Relaxed crystal structures

Zr9O2N4 (C2/m), relaxed in r2SCAN:
{"group": "C2/m", "cell": {"a": 5.621, "b": 9.638, "c": 8.031, "beta": 91.48}, "sites": [["Zr", "2a", 0, 0, 0], ["Zr", "4g", 0, 0.3232, 0], ["Zr", "4i", 0.3378, 0, 0.3342], ["Zr", "8j", 0.3442, 0.3313, 0.3345], ["O", "4i", 0.6724, 0, 0.1522], ["N", "8j", 0.6741, 0.3341, 0.1586]]}

Ti4NH (I41md), relaxed in r2SCAN:
{"group": "I4_1md", "cell": {"a": 6.893, "c": 6.265}, "sites": [["Ti", "8b", 0, 0.2084, 0], ["Ti", "8b", 0, 0.2142, 0.537], ["N", "4a", 0, 0, 0.7691], ["H", "4a", 0, 0, 0.2298]]}

Ti6C2N (P42/mnm), relaxed in r2SCAN:
{"group": "P4_2/mnm", "cell": {"a": 4.986, "c": 9.289}, "sites": [["Ti", "4f", 0.297, 0.297, 0], ["Ti", "8j", 0.2985, 0.2985, 0.3361], ["C", "4e", 0, 0, 0.3322], ["N", "2a", 0, 0, 0]]}

Ti6C2N (C2/m), relaxed in r2SCAN:
{"group": "C2/m", "cell": {"a": 5.29, "b": 9.165, "c": 5.115, "beta": 110.12}, "sites": [["Ti", "4i", 0.7478, 0, 0.2341], ["Ti", "8j", 0.7437, 0.3348, 0.2362], ["C", "4g", 0, 0.333, 0], ["N", "2a", 0, 0, 0]]}

Ti4ON (I41md), relaxed in r2SCAN:
{"group": "I4_1md", "cell": {"a": 6.984, "c": 6.018}, "sites": [["Ti", "8b", 0, 0.2054, 0], ["Ti", "8b", 0, 0.2056, 0.4945], ["O", "4a", 0, 0, 0.7482], ["N", "4a", 0, 0, 0.2459]]}

Ti4ON (Cmmm), relaxed in r2SCAN:
{"group": "Cmmm", "cell": {"a": 7.002, "b": 6.973, "c": 3.009}, "sites": [["Ti", "4g", 0.2896, 0, 0], ["Ti", "4j", 0, 0.2029, 0.5], ["O", "2c", 0.5, 0, 0.5], ["N", "2a", 0, 0, 0]]}

Ti4NH (P-3m1), relaxed in r2SCAN:
{"group": "P-3m1", "cell": {"a": 2.977, "c": 9.495}, "sites": [["Ti", "2d", "1/3", "2/3", 0.1256], ["Ti", "2d", "1/3", "2/3", 0.6256], ["N", "1a", 0, 0, 0], ["H", "1b", 0, 0, 0.5]]}
